Relaxed structures: P63/mmc C(0001) on R-3m Bi2Te3(0001)

13 cells of C(0001) on 4 of Bi2Te3(0001), with [2-750] along [1-210]; the film is strained by −0.8% and −0.8% in the plane and +0.2% along its normal. The learned potential PET-MAD placed the film on the substrate, for up to three pairs of terminations. DFT then relaxed up to 6 Å on each side of the interface, with the rest of the substrate held and the rest of the film rigid, and the same atoms of each slab alone.

The strained slab of P63/mmc C(0001) alone (C104), relaxed in r2SCAN+rVV10:
104
Lattice="8.7864 0 0 -4.3932 7.6092 0 0 0 24" pbc="T T F"
C 7.149 0.062 6.894
C 5.795 0.453 6.895
C 0.729 0.647 6.895
C 8.16 1.038 6.894
C 3.095 1.234 6.893
C 1.739 1.624 6.894
C 5.46 1.818 6.896
C 4.105 2.21 6.895
C -0.961 2.404 6.894
C 6.471 2.796 6.894
C 1.405 2.99 6.894
C 0.049 3.381 6.895
C 3.771 3.575 6.894
C 2.415 3.967 6.896
C 6.136 4.161 6.895
C 4.781 4.553 6.893
C -0.285 4.746 6.895
C -1.639 5.138 6.894
C 2.081 5.331 6.894
C 0.726 5.722 6.895
C 4.445 5.917 6.894
C 3.09 6.306 6.895
C -1.975 6.503 6.896
C -3.33 6.893 6.896
C 0.391 7.087 6.894
C -0.964 7.479 6.894
C 7.116 0.069 10.308
C 2.05 0.265 10.309
C 0.696 0.654 10.31
C 4.416 0.851 10.308
C 3.061 1.24 10.309
C 6.782 1.435 10.308
C 5.427 1.826 10.309
C 0.361 2.019 10.309
C -0.994 2.41 10.308
C 2.727 2.604 10.309
C 1.372 2.996 10.308
C 5.093 3.191 10.309
C 3.737 3.58 10.309
C -1.328 3.776 10.31
C 6.104 4.167 10.311
C 1.037 4.361 10.308
C -0.318 4.753 10.308
C 3.403 4.945 10.309
C 2.048 5.337 10.309
C -3.018 5.532 10.308
C 4.413 5.922 10.309
C -0.653 6.118 10.308
C -2.008 6.509 10.308
C 1.712 6.703 10.309
C 0.357 7.095 10.31
C 4.078 7.288 10.309
C 7.189 0.075 13.735
C 5.837 0.465 13.734
C 0.769 0.66 13.735
C -0.583 1.05 13.734
C 3.134 1.245 13.735
C 1.782 1.636 13.734
C 5.5 1.831 13.735
C 4.148 2.221 13.734
C -0.921 2.416 13.735
C 6.513 2.806 13.734
C 1.444 3.001 13.735
C 0.092 3.392 13.734
C 3.81 3.587 13.735
C 2.458 3.977 13.734
C 6.176 4.172 13.735
C 4.824 4.562 13.734
C -0.245 4.757 13.735
C -1.597 5.148 13.734
C 2.12 5.343 13.735
C 0.768 5.733 13.734
C 4.486 5.928 13.735
C 3.134 6.318 13.734
C -1.935 6.513 13.735
C -3.287 6.904 13.734
C 0.431 7.099 13.735
C -0.921 7.489 13.734
C 7.167 0.074 17.245
C 2.098 0.27 17.245
C 0.746 0.66 17.245
C 4.463 0.855 17.245
C 3.111 1.245 17.245
C 6.829 1.44 17.245
C 5.477 1.83 17.245
C 0.408 2.026 17.245
C -0.944 2.416 17.245
C 2.773 2.611 17.245
C 1.422 3.001 17.245
C 5.139 3.196 17.245
C 3.787 3.586 17.245
C -1.282 3.781 17.245
C 6.153 4.172 17.245
C 1.084 4.367 17.245
C -0.268 4.757 17.245
C 3.449 4.952 17.245
C 2.098 5.342 17.245
C -2.971 5.537 17.245
C 4.463 5.928 17.245
C -0.606 6.123 17.245
C -1.958 6.513 17.245
C 1.76 6.708 17.245
C 0.408 7.098 17.245
C 4.125 7.293 17.245
